Relaxed point defects in Bi2SO6 (C2/c)

Each is one defect in a periodic cell, named by the atoms that it adds and removes. Nearby atoms may have rearranged, and its site needn't be the most stable one. Unless it was free, the lattice is the bulk crystal's, which may come from another functional.

One interstitial N atom (Bi20NO60S10, charge +1, atomic moments summing to 1.5 μB), loosely relaxed in r2SCAN:
91
Lattice="-7.113 6.3447 -0.0124 -4.7533 -6.3447 -7.8554 -2.3596 -8.4596 7.843" pbc="T T T"
O -5.044 -5.291 -7.054
O -8.679 -2.131 -6.91
O -6.585 -3.688 -6.158
S -5.346 -4.446 -5.877
O -11.266 -1.527 -5.627
O -9.193 -4.141 -4.906
O -9.177 0.1 -4.892
O -5.617 -9.537 -4.722
Bi -8.105 -6.397 -4.695
O -5.579 -5.335 -4.713
Bi -8.137 -2.184 -4.618
Bi -10.871 -4.21 -3.323
Bi -3.748 -2.09 -3.312
Bi -10.868 0.001 -3.308
O -6.263 -7.411 -3.162
O -6.311 -3.175 -3.173
O -9.806 -6.44 -3.063
O -6.3 1.027 -3.136
O -9.822 -2.218 -3.006
O -9.811 1.968 -2.912
O -7.71 -4.88 -2.28
O -7.75 3.595 -2.291
O -7.755 -9.045 -2.242
O -7.746 -0.642 -2.229
S -6.559 -12.475 -2.011
S -6.545 -8.246 -1.988
S -6.528 -4.008 -1.985
S -6.552 0.168 -1.937
O -12.495 -6.986 -1.81
O -5.364 -9.09 -1.679
O -5.333 -4.808 -1.695
O -5.351 -0.631 -1.683
O -10.46 -8.666 -1.016
O -10.311 -4.317 -1.04
O -10.382 -0.094 -0.961
Bi -9.093 -6.183 -0.918
O -3.224 -2.189 -0.907
O -6.773 -11.607 -0.837
O -6.774 -7.367 -0.818
O -6.841 -3.159 -0.828
O -6.811 1.056 -0.795
Bi -9.352 -10.587 -0.724
Bi -9.309 -2.069 -0.687
Bi -2.199 0.038 -0.682
Bi -2.223 -4.199 -0.608
Bi -5.118 -10.294 0.581
Bi -12.162 -8.693 0.584
Bi -4.941 -6.283 0.646
Bi -4.961 2.052 0.644
N -11.563 -6.286 0.685
O -7.511 -5.281 0.737
Bi -4.943 -2.142 0.651
O -7.377 -9.541 0.801
O -7.483 -1.072 0.763
O -7.459 3.155 0.774
O -3.95 -8.335 0.927
O -3.911 -4.151 0.946
O -3.905 0.071 0.933
O -10.397 -6.045 1.129
O -8.928 -7.982 1.737
O -8.907 -3.563 1.678
O -1.789 -1.504 1.686
O -8.927 0.608 1.678
S -7.751 -4.436 1.936
S -7.727 -0.213 1.94
S -7.72 4.006 1.949
S -7.684 -8.688 1.994
O -6.525 -7.812 2.234
O -6.519 -3.675 2.221
O -6.528 0.607 2.203
O -6.573 -12.02 2.274
O -4.523 -10.389 2.896
O -4.427 -6.25 2.947
O -4.415 -2.02 2.915
O -8.026 -5.326 3.085
O -7.969 -1.073 3.115
O -7.86 -9.574 3.165
Bi -3.394 -8.478 3.244
Bi -3.376 -4.274 3.271
Bi -10.437 -6.454 3.516
Bi -6.113 -6.322 4.547
Bi -6.153 -2.077 4.564
O -1.573 -5.262 4.667
O -8.662 -3.171 4.664
O -5.084 -8.556 4.883
O -5.06 -4.356 4.873
O -3.028 -6.926 5.598
S -8.911 -4.04 5.825
O -7.724 -4.853 6.116
O -5.64 -6.443 6.852
O -9.197 -3.186 7.005

One interstitial N atom (Bi20NO60S10, charge +3), loosely relaxed in r2SCAN:
91
Lattice="-7.113 6.3447 -0.0124 -4.7533 -6.3447 -7.8554 -2.3596 -8.4596 7.843" pbc="T T T"
O -4.934 -5.302 -7.015
O -8.719 -2.138 -6.98
O -6.538 -3.744 -6.155
S -5.246 -4.411 -5.884
O -11.144 -1.453 -5.631
O -9.174 -4.256 -4.941
O -9.205 0.324 -4.941
Bi -8.053 -6.453 -4.681
O -5.396 -5.248 -4.66
O -12.462 -3.22 -4.681
O -5.929 -1.031 -4.69
Bi -8.174 -2.266 -4.54
Bi -10.849 -4.326 -3.432
Bi -3.693 -6.172 -3.332
O -6.476 -3.204 -3.204
Bi -3.807 -2.002 -3.172
O -6.522 1.131 -3.17
O -5.927 -7.431 -3.095
O -9.671 -6.623 -3.006
O -2.69 -4.184 -2.914
O -9.78 -2.412 -2.94
O -7.577 -8.917 -2.238
O -7.657 -5.057 -2.241
O -7.836 -0.642 -2.234
O -7.711 3.685 -2.242
S -6.23 -8.337 -1.99
S -6.612 -4.047 -1.987
S -6.669 0.242 -1.991
S -6.526 -12.438 -1.918
O -5.179 -9.336 -1.759
O -5.425 -0.507 -1.784
O -12.427 -6.887 -1.674
O -5.301 -4.673 -1.698
O -10.332 -8.663 -1.041
Bi -8.849 -6.913 -0.961
O -3.24 -2.116 -0.965
O -10.082 -4.709 -0.852
O -6.97 -3.175 -0.856
O -10.27 0.044 -0.896
O -6.81 -11.55 -0.778
O -6.915 1.079 -0.807
Bi -9.369 -10.719 -0.667
O -6.353 -7.557 -0.719
Bi -9.252 -1.912 -0.68
Bi -2.145 0.033 -0.676
Bi -2.155 -4.096 -0.608
N -10.805 -4.947 0.144
Bi -12.08 -8.647 0.617
Bi -4.856 -6.161 0.647
O -10.728 -6.101 0.609
Bi -4.956 1.995 0.605
Bi -4.957 -2.136 0.674
O -7.962 -9.361 0.768
O -7.457 -5.354 0.773
O -7.523 -1.036 0.759
O -7.309 3.161 0.81
Bi -5.464 -9.87 0.983
O -3.911 -8.23 1.014
O -3.829 -4.062 0.981
O -3.871 0.015 0.965
O -8.904 -3.646 1.691
O -8.911 0.668 1.726
O -1.687 -1.594 1.788
O -9.041 -7.564 1.851
S -7.7 -4.461 1.918
S -8.024 -8.585 2.038
S -7.748 -0.201 1.966
S -7.556 4.006 1.986
O -6.511 -11.908 2.191
O -6.652 -8.024 2.247
O -6.492 -3.623 2.15
O -6.513 0.567 2.236
O -4.413 -2.024 2.884
O -4.556 -10.282 2.973
O -4.394 -6.228 2.997
O -7.899 -5.281 3.144
O -7.995 -1.084 3.118
Bi -3.328 -4.268 3.307
Bi -3.336 -8.386 3.351
Bi -10.505 -6.234 3.388
Bi -6.137 -6.291 4.528
Bi -6.12 -2.179 4.488
O -1.556 -5.268 4.715
O -8.583 -3.127 4.722
O -5.071 -4.337 4.838
O -5.044 -8.545 4.951
O -2.964 -6.949 5.674
S -8.83 -4.017 5.866
O -7.67 -4.891 6.101
O -5.634 -6.501 6.859
O -9.047 -3.187 7.08

One interstitial N atom (Bi20NO60S10, charge -2, atomic moments summing to 0.9 μB), loosely relaxed in r2SCAN:
91
Lattice="-7.113 6.3447 -0.0124 -4.7533 -6.3447 -7.8554 -2.3596 -8.4596 7.843" pbc="T T T"
O -5.174 -5.32 -7.061
O -8.655 -1.935 -6.862
O -6.535 -3.563 -6.172
S -5.367 -4.422 -5.901
O -11.283 -1.534 -5.605
O -9.176 0.152 -4.916
O -9.036 -4.11 -4.843
O -5.679 -9.523 -4.707
O -5.63 -5.257 -4.712
Bi -8.092 -6.313 -4.588
Bi -8.101 -2.097 -4.567
Bi -3.711 -2.118 -3.29
Bi -10.839 0.039 -3.292
O -6.216 -7.386 -3.12
Bi -10.818 -4.199 -3.077
O -6.311 -3.097 -3.148
O -6.021 1.109 -3.071
O -9.715 -6.435 -3.047
O -9.736 -2.051 -2.95
O -9.785 2.015 -2.985
O -7.609 -4.906 -2.277
O -7.634 -0.457 -2.265
O -7.728 -9.005 -2.208
O -7.681 3.503 -2.199
S -6.499 -8.235 -1.95
S -6.504 -3.986 -1.983
S -6.387 0.253 -1.931
O -5.337 -9.127 -1.701
O -5.251 -4.706 -1.707
O -5.28 -0.67 -1.627
O -11.426 -5.57 -1.331
O -10.423 -8.527 -0.962
O -3.285 -6.371 -0.998
O -3.176 -2.221 -0.968
N -10.001 -4.035 -0.87
O -6.96 -11.666 -0.826
O -6.678 -7.383 -0.769
O -6.824 -3.145 -0.81
Bi -9.328 -6.203 -0.681
Bi -2.162 -4.195 -0.667
Bi -2.234 0.046 -0.659
O -6.637 1.099 -0.745
Bi -9.346 -10.495 -0.631
Bi -9.214 -1.952 -0.627
Bi -11.945 -4.329 0.429
Bi -12.048 -8.43 0.662
Bi -4.897 -6.336 0.694
Bi -4.89 -2.134 0.668
Bi -4.933 2.13 0.74
O -7.487 -9.508 0.762
O -7.433 -5.26 0.829
O -7.476 3.138 0.805
O -7.238 -1.044 0.851
O -3.797 -8.24 1.006
O -3.806 -4.123 0.963
O -3.935 0.098 0.975
O -10.914 -6.232 1.105
O -8.837 0.562 1.644
O -1.794 -1.485 1.669
O -8.859 -7.833 1.765
O -8.84 -3.586 1.815
S -7.664 -8.665 1.958
S -7.64 -4.414 2.012
S -7.618 -0.186 1.995
S -7.739 4.011 1.97
O -6.498 -12.111 2.176
O -6.449 -7.861 2.194
O -6.437 -3.59 2.247
O -6.485 0.693 2.323
O -4.416 -1.995 2.949
O -4.423 -6.167 2.953
O -11.458 -4.168 3.048
O -7.866 -9.542 3.133
O -7.831 -5.291 3.188
Bi -10.481 -2.183 3.24
O -7.903 -1.058 3.151
Bi -10.435 -6.337 3.281
Bi -3.367 -4.212 3.27
Bi -6.036 -6.278 4.599
Bi -6.085 -2.056 4.579
O -1.686 -5.352 4.689
O -8.708 -3.217 4.708
O -5.114 -8.58 4.871
O -5.066 -4.23 4.896
O -3.373 -6.813 5.562
S -2.045 -6.194 5.85
S -8.915 -4.042 5.913
O -8.198 -0.919 6.051
O -7.668 -4.765 6.217
O -5.666 -6.408 6.972
O -9.258 -3.186 7.063

One interstitial N atom (Bi20NO60S10, atomic moments summing to 0.8 μB), loosely relaxed in r2SCAN:
91
Lattice="-7.113 6.3447 -0.0124 -4.7533 -6.3447 -7.8554 -2.3596 -8.4596 7.843" pbc="T T T"
O -5.007 -5.285 -7.054
O -8.578 -2.044 -6.908
O -6.516 -3.649 -6.166
S -5.299 -4.43 -5.882
O -11.255 -1.564 -5.637
O -9.131 -4.132 -4.92
O -9.2 0.1 -4.948
O -5.683 -9.522 -4.753
O -5.544 -5.308 -4.716
Bi -8.081 -6.351 -4.574
Bi -8.095 -2.163 -4.621
Bi -10.876 -4.186 -3.309
Bi -3.747 -2.065 -3.29
Bi -10.859 0.033 -3.309
O -6.268 -7.364 -3.155
O -6.276 -3.156 -3.165
O -6.322 1.096 -3.185
O -9.791 -6.444 -2.962
O -9.787 -2.227 -3.008
O -9.807 2.01 -3.034
O -7.708 -0.619 -2.258
O -7.723 3.557 -2.299
O -7.702 -9.047 -2.236
O -7.691 -4.827 -2.2
S -6.517 -12.474 -2.003
S -6.502 -8.231 -1.979
S -6.489 -4.007 -1.973
S -6.534 0.244 -1.998
O -12.463 -6.995 -1.767
O -5.302 -9.055 -1.738
O -5.28 -4.819 -1.727
O -5.313 -0.539 -1.725
O -10.442 -4.405 -1.11
O -10.319 -8.528 -0.99
O -3.175 -2.156 -0.955
O -10.279 -0.096 -1.013
O -6.741 -11.619 -0.823
O -6.725 -7.374 -0.798
O -6.704 -3.128 -0.803
O -6.804 1.103 -0.828
Bi -9.267 -10.529 -0.669
Bi -9.365 -6.328 -0.659
Bi -2.152 -4.169 -0.679
Bi -9.251 -2.036 -0.743
Bi -2.141 0.043 -0.639
Bi -12.081 -8.509 0.593
Bi -4.845 -6.417 0.615
Bi -11.993 -4.249 0.616
Bi -4.846 -2.083 0.636
O -7.468 -1.061 0.738
Bi -4.895 2.109 0.659
O -7.502 3.166 0.749
O -7.434 -9.515 0.768
O -11.181 -6.425 0.837
O -7.137 -5.294 0.819
O -3.837 -8.384 0.914
O -3.83 -4.081 0.952
O -3.85 0.126 0.961
O -9.664 -4.566 1.325
N -8.813 -3.607 1.64
O -8.847 -7.803 1.678
O -1.771 -1.438 1.663
O -8.906 0.616 1.664
S -7.665 -8.649 1.942
S -7.708 -0.21 1.925
S -7.734 4.025 1.93
S -7.404 -4.468 1.982
O -6.452 -7.855 2.211
O -6.507 0.603 2.19
O -6.499 -12.035 2.253
O -6.372 -3.486 2.254
O -4.481 -10.429 3.007
O -4.415 -6.238 2.958
O -4.358 -1.976 2.974
O -7.929 -9.508 3.117
O -7.953 -1.079 3.094
Bi -10.526 -6.387 3.188
O -7.726 -5.267 3.157
Bi -3.35 -4.24 3.249
Bi -3.391 -8.447 3.275
Bi -6.051 -6.317 4.637
O -8.69 -3.178 4.632
Bi -6.074 -2.066 4.583
O -8.612 1.079 4.67
O -5.032 -8.54 4.909
O -5.038 -4.326 4.89
O -2.986 -6.916 5.581
S -8.928 -4.028 5.821
O -7.701 -4.783 6.132
O -5.564 -6.4 6.914
O -9.248 -3.156 6.971

One interstitial N atom (Bi20NO60S10, charge +2, atomic moments summing to 0.8 μB), loosely relaxed in r2SCAN:
91
Lattice="-7.113 6.3447 -0.0124 -4.7533 -6.3447 -7.8554 -2.3596 -8.4596 7.843" pbc="T T T"
O -4.959 -5.307 -7.019
O -8.707 -2.106 -6.966
O -6.538 -3.735 -6.144
S -5.255 -4.419 -5.883
O -11.152 -1.47 -5.616
O -9.164 -4.252 -4.918
O -9.204 0.315 -4.948
Bi -8.058 -6.443 -4.655
O -5.399 -5.254 -4.66
O -12.507 -3.223 -4.684
O -5.906 -1.047 -4.682
Bi -8.178 -2.257 -4.549
Bi -10.851 -4.336 -3.353
Bi -10.798 0.157 -3.336
O -6.456 -3.202 -3.204
Bi -3.79 -2.02 -3.188
O -6.493 1.132 -3.173
O -5.955 -7.427 -3.087
O -9.694 -6.587 -3.01
O -2.692 -4.196 -2.933
O -9.772 -2.409 -2.926
O -7.579 -8.961 -2.25
O -7.661 -5.03 -2.237
O -7.821 -0.636 -2.237
O -7.71 3.684 -2.241
S -6.271 -8.33 -1.979
S -6.594 -4.042 -1.988
S -6.65 0.242 -1.999
S -6.549 -12.447 -1.92
O -5.411 -0.515 -1.781
O -5.189 -9.305 -1.726
O -12.455 -6.902 -1.676
O -5.297 -4.694 -1.706
O -10.341 -8.638 -1.036
O -3.23 -2.127 -0.968
Bi -8.923 -6.751 -0.881
O -10.091 -4.679 -0.899
O -6.931 -3.169 -0.851
O -10.27 0.012 -0.907
O -6.842 -11.566 -0.778
O -6.891 1.081 -0.81
Bi -9.374 -10.676 -0.668
O -6.407 -7.54 -0.719
Bi -9.255 -1.974 -0.663
Bi -2.157 0.036 -0.673
Bi -2.147 -4.116 -0.63
N -10.923 -4.945 0.111
Bi -12.064 -8.581 0.598
Bi -4.846 -6.191 0.634
O -10.701 -6.137 0.643
Bi -4.953 2.009 0.623
Bi -4.942 -2.131 0.674
O -7.944 -9.38 0.782
O -7.431 -5.342 0.773
O -7.511 -1.05 0.757
O -7.325 3.16 0.81
Bi -5.434 -9.945 0.931
O -3.901 -8.253 0.997
O -3.824 -4.066 0.97
O -3.871 0.025 0.974
O -8.866 -3.62 1.684
O -8.904 0.657 1.713
O -9.041 -7.596 1.847
O -1.692 -1.574 1.775
S -7.678 -4.448 1.92
S -8 -8.597 2.046
S -7.736 -0.207 1.957
S -7.572 4.005 1.994
O -6.504 -11.931 2.183
O -6.462 -3.629 2.164
O -6.505 0.565 2.223
O -6.658 -8 2.265
O -4.403 -2.025 2.896
O -4.536 -10.317 2.97
O -4.394 -6.237 2.993
O -7.901 -5.276 3.135
O -7.987 -1.08 3.116
Bi -3.344 -8.405 3.337
Bi -10.492 -6.235 3.312
Bi -3.32 -4.264 3.302
Bi -6.135 -6.301 4.537
Bi -6.108 -2.153 4.511
O -1.565 -5.272 4.722
O -8.587 -3.126 4.717
O -5.07 -4.334 4.83
O -5.042 -8.554 4.939
O -2.983 -6.958 5.661
S -8.837 -4.01 5.868
O -7.669 -4.876 6.104
O -5.635 -6.496 6.862
O -9.054 -3.174 7.075

One interstitial Ni atom (Bi20NiO60S10, charge +2, atomic moments summing to 1.9 μB), loosely relaxed in r2SCAN:
91
Lattice="-7.113 6.3447 -0.0124 -4.7533 -6.3447 -7.8554 -2.3596 -8.4596 7.843" pbc="T T T"
O -5.177 -5.269 -7.097
O -8.593 -2.207 -6.861
O -6.594 -3.633 -6.075
S -5.452 -4.495 -5.831
O -11.246 -1.508 -5.654
O -9.103 0.044 -4.901
O -9.16 -4.162 -4.847
O -5.67 -5.407 -4.724
O -12.638 -3.196 -4.711
Bi -8.16 -6.423 -4.535
Bi -8.053 -2.209 -4.495
Bi -10.812 -4.169 -3.282
Bi -3.734 -2.035 -3.322
O -6.34 -7.418 -3.15
O -6.224 -3.207 -3.164
Bi -10.806 0 -3.248
O -6.336 1.096 -3.193
O -9.777 -2.191 -2.965
O -9.761 1.996 -3.02
O -9.824 -6.484 -2.921
O -7.685 -0.66 -2.279
O -7.739 -9.13 -2.226
O -7.711 -4.845 -2.239
O -7.726 3.643 -2.24
S -6.562 -12.444 -2.081
S -6.583 -8.247 -1.955
S -6.5 -4.05 -1.975
S -6.524 0.224 -2.018
O -5.297 -0.549 -1.759
O -5.348 -9.017 -1.664
O -12.497 -6.91 -1.66
O -5.316 -4.879 -1.694
O -3.276 -2.209 -1.013
O -10.277 -0.045 -1.011
O -6.824 -11.603 -0.854
O -10.389 -8.655 -0.93
O -10.258 -4.22 -0.944
Bi -9.278 -10.569 -0.754
O -6.87 -7.381 -0.799
O -6.74 -3.156 -0.82
O -6.814 1.059 -0.836
Bi -2.162 -4.172 -0.714
Bi -9.163 -2.006 -0.689
Bi -2.271 -0.047 -0.689
Bi -9.304 -6.275 -0.649
Ni -12.895 -6.425 0.363
Bi -4.772 -10.185 0.627
Bi -4.924 -6.275 0.632
Bi -4.957 -2.159 0.642
O -7.528 -9.573 0.743
Bi -11.997 -8.89 0.732
Bi -4.946 1.986 0.655
O -7.458 -5.28 0.77
O -7.374 -1.065 0.813
O -7.416 3.123 0.779
O -3.762 -8.238 0.946
O -11.073 -6.125 0.874
O -3.897 -4.154 0.929
O -3.889 0.034 0.952
O -8.915 -7.834 1.656
O -8.892 -3.58 1.678
O -1.783 -1.567 1.698
O -8.867 0.596 1.686
S -7.73 -8.681 1.905
S -7.686 3.982 1.946
S -7.716 -4.425 1.952
S -7.666 -0.2 1.982
O -6.501 -7.898 2.139
O -6.53 -12.202 2.208
O -6.503 -3.628 2.235
O -6.476 0.627 2.262
O -4.397 -10.381 2.929
O -4.448 -6.212 2.917
O -4.445 -2.053 2.97
O -7.97 -9.524 3.103
O -7.988 -5.292 3.118
Bi -10.482 -6.372 3.211
Bi -3.395 -4.239 3.201
O -7.914 -1.062 3.159
Bi -10.433 -2.088 3.287
Bi -6.144 -6.317 4.55
Bi -6.107 -2.145 4.577
O -8.603 1.113 4.647
O -8.645 -3.128 4.717
O -5.058 -8.544 4.85
O -5.06 -4.352 4.849
O -2.985 -6.918 5.502
S -8.879 -4.015 5.879
O -7.684 -4.839 6.13
O -5.638 -6.514 6.851
O -9.11 -3.166 7.075

One interstitial Ni atom (Bi20NiO60S10, charge +4, atomic moments summing to 1.9 μB), loosely relaxed in r2SCAN:
91
Lattice="-7.113 6.3447 -0.0124 -4.7533 -6.3447 -7.8554 -2.3596 -8.4596 7.843" pbc="T T T"
O -5.142 -5.258 -7.11
O -8.78 -2.008 -6.875
O -6.659 -3.674 -6.142
S -5.381 -4.382 -5.944
O -11.272 -1.411 -5.632
O -9.268 -4.154 -4.905
O -9.147 0.112 -4.879
O -5.442 -5.204 -4.726
O -12.577 -3.189 -4.688
Bi -8.108 -6.39 -4.641
Bi -8.182 -2.163 -4.614
Bi -10.871 -4.246 -3.385
Bi -3.74 -6.282 -3.315
Bi -3.819 -2.091 -3.158
O -6.177 -7.393 -3.125
O -6.151 -3.163 -3.08
O -6.205 1.088 -3.123
O -9.795 -6.429 -2.978
O -2.736 -4.249 -2.965
O -9.852 -2.246 -2.944
O -7.809 -8.98 -2.346
O -7.698 -4.817 -2.273
O -7.684 -0.613 -2.297
O -7.655 3.644 -2.195
S -6.622 -12.434 -2.013
S -6.575 -8.256 -2.012
S -6.49 0.195 -1.983
S -6.502 -4.031 -1.935
O -5.458 -9.212 -1.686
O -5.297 -0.642 -1.715
O -12.494 -6.741 -1.623
O -5.337 -4.885 -1.599
O -10.446 -8.505 -0.958
O -3.289 -2.228 -1.009
O -10.256 -0.063 -0.988
O -7.086 -11.536 -0.89
O -6.786 -7.461 -0.782
Bi -9.212 -6.442 -0.754
O -6.798 -3.159 -0.77
Bi -9.192 -2.03 -0.774
O -6.765 1.02 -0.791
Bi -9.557 -10.591 -0.73
O -10.07 -4.28 -0.73
Bi -2.196 0.031 -0.656
Bi -9.265 2.168 -0.69
Bi -5.8 -10.238 0.45
Bi -4.848 -6.22 0.579
O -7.917 -9.551 0.737
Bi -12.14 -8.523 0.66
Bi -4.964 -2.114 0.651
Bi -5.014 2.018 0.652
O -7.214 -5.343 0.831
O -7.378 -1.074 0.803
O -7.373 3.165 0.805
O -3.928 -4.185 0.88
O -10.808 -2.313 0.88
O -10.738 -5.994 1.023
O -3.902 0.058 0.961
Ni -10.408 -4.211 1.072
O -8.645 -3.552 1.629
O -1.801 -1.594 1.732
O -8.912 0.569 1.652
O -8.796 -7.609 1.787
O -6.592 -11.893 2.035
S -7.855 -8.686 1.996
S -7.51 -4.462 1.973
S -7.702 -0.204 1.958
S -7.658 4.022 1.972
O -6.431 -8.283 2.086
O -6.529 0.654 2.248
O -6.35 -3.618 2.282
O -11.158 -4.137 2.773
O -4.414 -6.255 2.909
O -4.445 -1.958 2.931
O -8.19 -9.527 3.136
O -7.883 -5.268 3.142
O -7.934 -1.056 3.148
Bi -10.434 -6.367 3.348
Bi -3.409 -4.247 3.252
Bi -3.317 -8.387 3.376
Bi -6.112 -2.06 4.528
Bi -6.111 -6.332 4.567
O -1.647 -5.247 4.657
O -8.603 -3.111 4.725
O -5.096 -4.341 4.801
O -4.999 -8.625 4.852
O -2.984 -7.016 5.583
S -8.818 -3.995 5.891
O -7.605 -4.809 6.129
O -5.647 -6.515 6.832
O -9.045 -3.145 7.09

One interstitial Ni atom (Bi20NiO60S10), loosely relaxed in r2SCAN:
91
Lattice="-7.113 6.3447 -0.0124 -4.7533 -6.3447 -7.8554 -2.3596 -8.4596 7.843" pbc="T T T"
O -5.103 -5.29 -7.05
O -8.648 -2.03 -6.894
O -6.591 -3.641 -6.159
S -5.382 -4.432 -5.882
O -11.293 -1.546 -5.599
O -9.139 -4.137 -4.905
O -9.228 0.115 -4.902
O -5.71 -9.527 -4.742
O -5.616 -5.298 -4.708
Bi -8.138 -6.376 -4.58
Bi -8.136 -2.144 -4.606
Bi -3.806 -6.262 -3.307
Bi -10.911 -4.181 -3.328
Bi -3.768 -2.074 -3.269
O -6.372 -3.148 -3.173
O -6.287 -7.373 -3.146
O -6.174 1.136 -3.133
O -9.812 -6.501 -3.02
O -2.75 -4.284 -3.025
O -9.795 -2.219 -2.943
O -7.686 -0.525 -2.343
O -7.72 3.581 -2.266
O -7.732 -9.039 -2.215
O -7.753 -4.866 -2.224
S -6.553 -12.498 -1.98
S -6.515 -8.24 -1.969
S -6.578 -4.008 -1.986
S -6.473 0.262 -1.993
O -5.325 -9.073 -1.731
O -12.524 -7.037 -1.716
O -5.351 -4.783 -1.735
O -5.319 -0.602 -1.695
O -10.654 -4.685 -1.171
O -10.416 -8.58 -0.966
O -3.267 -6.305 -1.023
O -3.219 -2.193 -0.988
O -6.808 -11.643 -0.801
O -6.727 -7.378 -0.786
O -6.823 -3.134 -0.818
Bi -9.146 -1.789 -0.785
O -6.773 1.076 -0.8
Bi -9.336 -10.563 -0.659
Bi -9.324 -6.477 -0.734
Bi -2.178 -4.16 -0.675
Bi -2.197 0.015 -0.651
Ni -9.677 -4.042 0.233
Bi -12.113 -8.506 0.632
Bi -5.057 -10.653 0.704
Bi -4.886 -6.38 0.673
Bi -4.888 -2.127 0.66
Bi -4.934 2.096 0.67
O -7.58 -9.502 0.761
O -7.321 -1.074 0.822
O -7.482 3.156 0.773
O -7.278 -5.299 0.868
O -3.795 -8.26 1.01
O -11.155 -6.355 0.983
O -3.816 -4.108 0.973
O -3.921 0.073 0.955
O -1.798 -1.465 1.649
O -8.885 0.557 1.64
O -8.903 -7.755 1.707
O -8.778 -3.659 1.806
S -7.753 4.02 1.94
S -7.751 -8.646 1.954
S -7.535 -4.475 2.043
S -7.673 -0.208 1.973
O -6.504 -7.903 2.208
O -6.573 -12.043 2.252
O -6.402 -3.58 2.309
O -6.52 0.658 2.277
O -4.393 -2.03 2.947
O -4.446 -10.481 2.977
O -4.428 -6.238 2.977
O -8.028 -9.51 3.118
O -7.94 -1.075 3.139
Bi -10.534 -6.381 3.216
O -7.792 -5.315 3.214
Bi -3.391 -8.453 3.266
Bi -3.373 -4.241 3.272
Bi -6.075 -6.33 4.613
Bi -6.129 -2.129 4.554
O -8.641 -3.179 4.694
O -8.608 1.061 4.705
O -5.059 -8.577 4.891
O -5.073 -4.312 4.891
O -3.032 -6.915 5.576
S -8.91 -4.029 5.871
O -7.702 -4.814 6.19
O -5.604 -6.438 6.934
O -9.229 -3.158 7.025

One interstitial Ni atom (Bi20NiO60S10, charge -2), loosely relaxed in r2SCAN:
91
Lattice="-7.113 6.3447 -0.0124 -4.7533 -6.3447 -7.8554 -2.3596 -8.4596 7.843" pbc="T T T"
O -4.923 -5.364 -7.023
O -8.592 -2.039 -6.899
O -7.413 -4.625 -6.528
S -4.917 -4.502 -5.752
O -11.231 -1.489 -5.594
O -3.465 -4.713 -5.297
Bi -7.999 -6.12 -4.837
O -9.289 -4.141 -4.817
O -8.935 -0.122 -4.822
O -5.642 -9.48 -4.735
O -5.635 -5.339 -4.695
Bi -8.118 -2.156 -4.524
Bi -10.914 -4.246 -3.28
Bi -10.779 0.042 -3.339
O -6.343 1.102 -3.178
O -6.172 -7.353 -3.127
O -6.167 -3.108 -3.08
Bi -3.712 -2.001 -3.149
O -9.932 -6.375 -2.974
O -9.781 -2.218 -2.95
O -9.724 1.976 -2.858
O -7.683 -4.851 -2.397
O -7.708 -8.989 -2.268
O -7.709 -0.642 -2.244
O -7.718 3.675 -2.238
S -6.529 -12.469 -1.974
S -6.491 -8.198 -1.973
S -6.548 -4.006 -1.973
S -6.541 0.229 -1.999
O -5.316 -0.57 -1.782
O -5.339 -9.067 -1.653
O -12.46 -6.95 -1.697
O -5.367 -4.8 -1.589
O -10.33 -8.555 -0.979
O -10.306 -4.268 -0.984
O -3.271 -2.292 -0.981
O -10.369 -0.059 -0.962
O -6.763 -11.56 -0.834
Bi -9.325 -10.524 -0.769
O -6.76 -7.335 -0.801
Bi -9.312 -6.303 -0.752
O -6.98 -3.178 -0.832
O -6.78 1.069 -0.826
Bi -9.329 -2.078 -0.665
Bi -2.154 -4.194 -0.634
Bi -2.15 0.311 -0.321
Bi -4.899 -6.291 0.628
Bi -11.999 -8.453 0.701
Bi -12.016 -4.239 0.673
Bi -4.983 -2.175 0.651
Bi -4.757 2.161 0.685
O -7.514 -9.384 0.764
O -10.955 -6.21 0.844
O -7.532 -5.289 0.76
O -7.372 -1.057 0.794
O -7.432 3.219 0.782
O -4.11 -0.17 0.891
O -3.955 -8.337 0.983
O -3.838 -4.179 0.993
O -8.942 -7.661 1.619
O -8.925 -3.522 1.602
O -1.746 -1.412 1.68
O -8.929 0.524 1.683
Ni -7.57 -11.051 1.93
S -7.762 -8.452 1.912
S -7.814 -4.433 1.926
S -7.685 -0.208 1.964
S -7.687 4.063 1.951
O -6.567 -7.676 2.185
O -6.582 -3.714 2.289
O -6.562 0.682 2.263
O -11.464 -4.147 2.95
O -4.474 -2.087 2.915
O -4.394 -6.212 2.972
O -8.024 -9.374 3.061
O -8.208 -5.279 3.071
O -7.906 -1.098 3.13
Bi -3.379 -4.188 3.249
Bi -3.396 -8.416 3.267
Bi -10.529 -6.306 3.283
Bi -6.123 -6.307 4.52
Bi -6.094 -2.03 4.508
O -5.128 -8.468 4.715
O -8.651 -3.093 4.701
O -8.642 1.037 4.664
O -5.047 -4.315 4.87
O -2.987 -6.935 5.658
S -8.876 -3.962 5.873
O -7.682 -4.795 6.099
O -5.621 -6.383 6.688
O -9.093 -3.123 7.064
